Relaxed structures: Fm-3m TiN(100) on P-43n Ag3PO4(100)

8 cells of TiN(100) on 2 of Ag3PO4(100), with [010] along [011]; the film is strained by −0.1% and −0.1% in the plane and +0.2% along its normal. The learned potential PET-MAD placed the film on the substrate, for up to three pairs of terminations. DFT then relaxed up to 6 Å on each side of the interface, with the rest of the substrate held and the rest of the film rigid, and the same atoms of each slab alone.

The interface (48 Ag, 48 N, 64 O, 16 P and 48 Ti atoms), relaxed in r2SCAN+rVV10:
224
Lattice="5.9819 5.9819 0 -5.9819 5.9819 0 0 0 50.4" pbc="T T F"
Ag 2.973 5.968 7.368
O 2.196 4.005 7.467
O 3.768 7.925 7.467
O -1.957 8.131 7.52
O 1.956 9.794 7.535
P 2.922 8.937 8.334
P -2.924 8.977 8.325
Ag -0.109 1.555 8.419
Ag 0.108 4.348 8.42
Ag 0.008 7.542 8.453
Ag -0.008 10.333 8.458
O 2.02 2.115 9.103
O -2.009 3.834 9.101
O -2.098 9.849 9.349
O 2.102 8.078 9.369
Ag -2.992 5.967 9.807
Ag 2.988 5.973 10.186
O -5.035 5.12 10.572
O 0.894 5.075 10.567
O -0.945 6.817 10.561
O 5.089 6.862 10.56
Ag -1.587 3.006 11.351
Ag 1.495 2.955 11.351
Ag -1.566 8.964 11.441
P -0.037 5.946 11.457
P -5.951 5.995 11.458
Ag 1.465 8.961 11.455
O 0.899 0.947 12.341
O -0.907 5.017 12.342
O 0.841 6.855 12.354
O -0.846 11.071 12.357
Ag -2.991 5.982 12.955
Ag 2.991 5.982 12.955
O -2.097 2.097 13.556
O -3.885 3.885 13.556
O 2.097 3.885 13.556
O -2.097 8.079 13.556
Ag 0 1.496 14.45
P -2.991 2.991 14.45
P 2.991 2.991 14.45
Ag 0 4.486 14.45
Ag 0 7.477 14.45
Ag 0 10.468 14.45
O 2.097 2.097 15.344
O -2.097 3.885 15.344
O 3.885 3.885 15.344
O 2.097 8.079 15.344
Ag -2.991 5.982 15.945
Ag 2.991 5.982 15.945
O -0.893 0.893 16.547
O -5.088 5.088 16.547
O 0.894 5.088 16.547
O -0.894 6.875 16.547
P 0 0 17.441
Ag -1.496 2.991 17.441
Ag 1.496 2.991 17.441
P 0 5.982 17.441
Ag -1.496 8.973 17.441
Ag 1.496 8.973 17.441
O 0.893 0.893 18.335
O -0.894 5.088 18.335
O 5.088 5.088 18.335
O 0.894 6.875 18.335
Ag -2.991 5.982 18.936
Ag 2.991 5.982 18.936
O -2.097 2.097 19.538
O -3.885 3.885 19.538
O 2.097 3.885 19.538
O -2.097 8.079 19.538
Ag 0 1.496 20.432
P -2.991 2.991 20.432
P 2.991 2.991 20.432
Ag 0 4.486 20.432
Ag 0 7.477 20.432
Ag 0 10.468 20.432
O 2.097 2.097 21.326
O -2.097 3.885 21.326
O 3.885 3.885 21.326
O 2.097 8.079 21.326
Ag -2.991 5.982 21.927
Ag 2.991 5.982 21.927
O -0.893 0.893 22.529
O -5.088 5.088 22.529
O 0.894 5.088 22.529
O -0.894 6.875 22.529
P 0 0 23.423
Ag -1.496 2.991 23.423
Ag 1.496 2.991 23.423
P 0 5.982 23.423
Ag -1.496 8.973 23.423
Ag 1.496 8.973 23.423
O 0.893 0.893 24.316
O -0.894 5.088 24.316
O 5.088 5.088 24.316
O 0.894 6.875 24.316
Ag -2.991 5.982 24.918
Ag 2.991 5.982 24.918
O 3.669 8.12 25.433
O 2.041 3.904 25.474
O -2.131 8.105 25.615
O 1.966 9.99 25.631
Ag -0.26 1.719 26.357
P 2.816 2.961 26.43
Ag -0.078 7.935 26.398
P 2.87 9.006 26.434
Ag 0 4.621 26.482
Ag -0.448 10.774 26.691
O 1.81 2.024 27.128
O -2.096 3.79 27.303
O 1.934 8.111 27.295
O 3.566 3.798 27.497
Ag -3.981 5.727 27.576
Ag 2.522 5.905 27.606
O -0.163 6.073 28.273
O 4.617 6.787 28.338
Ag -2.013 7.393 28.938
Ag 0.701 9.733 29.147
Ag -2.618 4.208 29.533
P 0.335 5.935 29.712
Ag 2.196 3.122 29.838
O 1.752 5.376 29.839
P 4.583 6.816 29.84
Ag -4.231 6.351 30.147
O -0.303 1.764 30.443
O 4.865 5.372 30.399
O 0.128 7.37 30.355
O 3.252 7.473 30.382
O -0.571 4.921 30.475
Ti 2.752 7.793 32.243
Ti -0.227 7.797 32.3
Ti -0.459 10.869 32.29
Ti -0.288 1.917 32.426
Ti -0.385 4.829 32.443
N -4.823 6.324 32.439
Ti -3.24 7.853 32.436
N -1.811 9.326 32.398
N 1.171 9.314 32.38
N -1.839 3.347 32.462
N 1.158 3.36 32.451
Ti -3.362 4.795 32.469
Ti 2.584 4.851 32.476
N 1.189 6.321 32.511
N -1.833 6.352 32.479
N 4.14 6.355 32.592
N -0.32 1.857 34.524
N -3.327 4.84 34.487
N -0.336 4.838 34.521
N 2.656 4.836 34.493
Ti -4.826 6.313 34.526
Ti -1.827 6.365 34.545
N -3.318 7.836 34.482
N -0.326 7.831 34.476
N 2.659 7.835 34.491
Ti -1.781 9.32 34.538
Ti 1.145 9.323 34.538
N -0.334 10.825 34.456
Ti -1.857 3.333 34.569
Ti 1.175 3.33 34.563
Ti 4.166 6.342 34.576
Ti 1.167 6.376 34.567
Ti -0.329 1.862 36.637
Ti -3.32 4.828 36.613
Ti -0.33 4.838 36.626
Ti 2.652 4.837 36.623
Ti -3.318 7.842 36.615
Ti -0.321 7.831 36.63
Ti 2.661 7.833 36.648
Ti -0.339 10.816 36.629
N -1.827 3.345 36.692
N 1.164 3.348 36.69
N -4.819 6.333 36.676
N -1.824 6.335 36.686
N 1.165 6.337 36.693
N 4.156 6.336 36.701
N -1.822 9.33 36.678
N 1.163 9.327 36.675
N -0.329 1.849 38.765
Ti -1.827 3.345 38.795
Ti 1.164 3.345 38.795
N -3.32 4.84 38.765
N -0.329 4.84 38.765
N 2.662 4.84 38.765
Ti -4.818 6.336 38.795
Ti -1.827 6.336 38.795
Ti 1.164 6.336 38.795
Ti 4.155 6.336 38.795
N -3.32 7.831 38.765
N -0.329 7.831 38.765
N 2.662 7.831 38.765
Ti -1.827 9.327 38.795
Ti 1.164 9.327 38.795
N -0.329 10.822 38.765
Ti -0.331 1.848 40.875
N -1.824 3.344 40.895
N 1.167 3.344 40.895
Ti -3.322 4.839 40.875
Ti -0.331 4.839 40.875
Ti 2.66 4.839 40.875
N -4.815 6.335 40.895
N -1.824 6.335 40.895
N 1.167 6.335 40.895
N 4.157 6.335 40.895
Ti -3.322 7.83 40.875
Ti -0.331 7.83 40.875
Ti 2.66 7.83 40.875
N -1.824 9.326 40.895
N 1.167 9.326 40.895
Ti -0.331 10.821 40.875
Ti -1.824 3.343 42.877
Ti 1.167 3.343 42.877
Ti -4.815 6.334 42.877
Ti -1.824 6.334 42.877
Ti 1.167 6.334 42.877
Ti 4.158 6.334 42.877
Ti -1.824 9.325 42.877
Ti 1.167 9.325 42.877
N -0.327 1.85 43.06
N -3.318 4.841 43.06
N -0.327 4.841 43.06
N 2.664 4.841 43.06
N -3.318 7.832 43.06
N -0.327 7.832 43.06
N 2.664 7.832 43.06
N -0.327 10.823 43.06

The strained slab of Fm-3m TiN(100) alone (48 N and 48 Ti atoms), relaxed in r2SCAN+rVV10:
96
Lattice="5.9819 5.9819 0 -5.9819 5.9819 0 0 0 24" pbc="T T F"
N -1.814 3.339 6.672
N 1.177 3.339 6.672
N -4.805 6.33 6.672
N -1.814 6.33 6.672
N 1.177 6.33 6.672
N 4.168 6.33 6.672
N -1.814 9.321 6.672
N 1.177 9.321 6.672
Ti -0.318 1.844 6.836
Ti -3.31 4.835 6.836
Ti -0.318 4.835 6.836
Ti 2.673 4.835 6.836
Ti -3.309 7.826 6.836
Ti -0.319 7.826 6.836
Ti 2.673 7.826 6.836
Ti -0.319 10.817 6.836
N -0.318 1.844 8.811
N -3.309 4.835 8.811
N -0.318 4.835 8.811
N 2.673 4.835 8.811
N -3.309 7.826 8.811
N -0.319 7.826 8.811
N 2.673 7.826 8.811
N -0.319 10.817 8.811
Ti -1.815 3.339 8.869
Ti 1.178 3.339 8.869
Ti -4.804 6.331 8.869
Ti -1.815 6.33 8.869
Ti 1.178 6.331 8.869
Ti 4.167 6.331 8.869
Ti -1.815 9.321 8.869
Ti 1.178 9.321 8.869
Ti -0.318 1.844 10.922
Ti -3.31 4.835 10.922
Ti -0.318 4.835 10.922
Ti 2.672 4.835 10.922
Ti -3.309 7.826 10.922
Ti -0.318 7.826 10.922
Ti 2.672 7.826 10.922
Ti -0.318 10.817 10.922
N -1.814 3.34 10.974
N 1.177 3.34 10.975
N -4.805 6.33 10.975
N -1.814 6.33 10.974
N 1.177 6.33 10.975
N 4.168 6.33 10.975
N -1.814 9.322 10.975
N 1.177 9.322 10.975
N -0.317 1.843 13.044
N -3.308 4.834 13.044
N -0.317 4.834 13.044
N 2.674 4.834 13.044
N -3.308 7.825 13.044
N -0.317 7.825 13.044
N 2.674 7.825 13.044
N -0.317 10.816 13.044
Ti -1.815 3.34 13.074
Ti 1.176 3.34 13.074
Ti -4.806 6.331 13.074
Ti -1.815 6.331 13.074
Ti 1.176 6.331 13.074
Ti 4.167 6.331 13.074
Ti -1.815 9.322 13.074
Ti 1.176 9.322 13.074
Ti -0.319 1.843 15.155
N -1.812 3.338 15.175
N 1.179 3.338 15.175
Ti -3.31 4.834 15.155
Ti -0.319 4.834 15.155
Ti 2.672 4.834 15.155
N -4.803 6.329 15.175
N -1.812 6.329 15.175
N 1.179 6.329 15.175
N 4.17 6.329 15.175
Ti -3.31 7.825 15.155
Ti -0.319 7.825 15.155
Ti 2.672 7.825 15.155
N -1.812 9.32 15.175
N 1.179 9.32 15.175
Ti -0.319 10.816 15.155
Ti -1.812 3.338 17.157
Ti 1.179 3.338 17.157
Ti -4.803 6.329 17.157
Ti -1.812 6.329 17.157
Ti 1.179 6.329 17.157
Ti 4.17 6.329 17.157
Ti -1.812 9.32 17.157
Ti 1.179 9.32 17.157
N -0.315 1.844 17.34
N -3.306 4.835 17.34
N -0.315 4.835 17.34
N 2.676 4.835 17.34
N -3.306 7.826 17.34
N -0.315 7.826 17.34
N 2.676 7.826 17.34
N -0.315 10.817 17.34
